Relaxed surfaces of Al2ScGa3 (P-3m1)

Miller indices refer to the conventional cell with roughly a = 5.7 Å, c = 7.2 Å. A slab's termination, or an adsorbate's site, needn't be the most stable one. Unless it was free, the lattice is the bulk crystal's, which may come from another functional.

A (0001) slab (4 Al, 6 Ga and 2 Sc atoms), relaxed in RPBE:
12
Lattice="5.8186 0 0 -2.9093 5.039 0 0 0 20.0345" pbc="T T F"
Ga 0 1.676 7.544
Ga -1.458 4.201 7.544
Ga 1.458 4.201 7.544
Sc 2.909 1.68 7.604
Al 0 0 10.017
Al 2.909 0 10.017
Al -1.455 2.52 10.017
Al 1.455 2.52 10.017
Sc 0 3.359 12.43
Ga 1.452 0.838 12.49
Ga 4.367 0.838 12.49
Ga 2.909 3.363 12.49

A (0001) slab with H added as an adsorbate (4 Al, 6 Ga, 1 H and 2 Sc atoms), relaxed in RPBE with the first 8 atoms held:
13
Lattice="5.8186 0 0 -2.9093 5.039 0 0 0 20.0345" pbc="T T F"
Ga 0 1.676 6.294
Ga -1.458 4.201 6.294
Ga 1.458 4.201 6.294
Sc 2.909 1.68 6.354
Al 0 0 8.767
Al 2.909 0 8.767
Al -1.455 2.52 8.767
Al 1.455 2.52 8.767
Ga 1.309 0.77 11.175
Ga 2.929 3.235 11.159
Sc 0.019 3.373 11.241
Ga 4.397 0.829 11.252
H 0.554 4.941 12.407

A (0001) slab with H added as an adsorbate (4 Al, 6 Ga, 1 H and 2 Sc atoms), relaxed in RPBE with the first 8 atoms held:
13
Lattice="5.8186 0 0 -2.9093 5.039 0 0 0 20.0345" pbc="T T F"
Ga 0 1.676 6.294
Ga -1.458 4.201 6.294
Ga 1.458 4.201 6.294
Sc 2.909 1.68 6.354
Al 0 0 8.767
Al 2.909 0 8.767
Al -1.455 2.52 8.767
Al 1.455 2.52 8.767
Ga 1.316 0.76 11.211
Ga 4.24 0.877 11.224
Ga 2.88 3.234 11.224
Sc -0.05 3.331 11.205
H 1.513 4.233 12.156

A (0001) slab with CO added as an adsorbate (4 Al, 1 C, 6 Ga, 1 O and 2 Sc atoms), relaxed in RPBE with the first 8 atoms held:
14
Lattice="5.8186 0 0 -2.9093 5.039 0 0 0 20.0345" pbc="T T F"
Ga 0 1.676 6.294
Ga -1.458 4.201 6.294
Ga 1.458 4.201 6.294
Sc 2.909 1.68 6.354
Al 0 0 8.767
Al 2.909 0 8.767
Al -1.455 2.52 8.767
Al 1.455 2.52 8.767
Ga 1.447 0.834 11.237
Ga 4.371 0.831 11.239
Sc -0.003 3.355 11.212
Ga 2.907 3.371 11.242
C -0.075 3.255 13.52
O -0.118 3.195 14.669
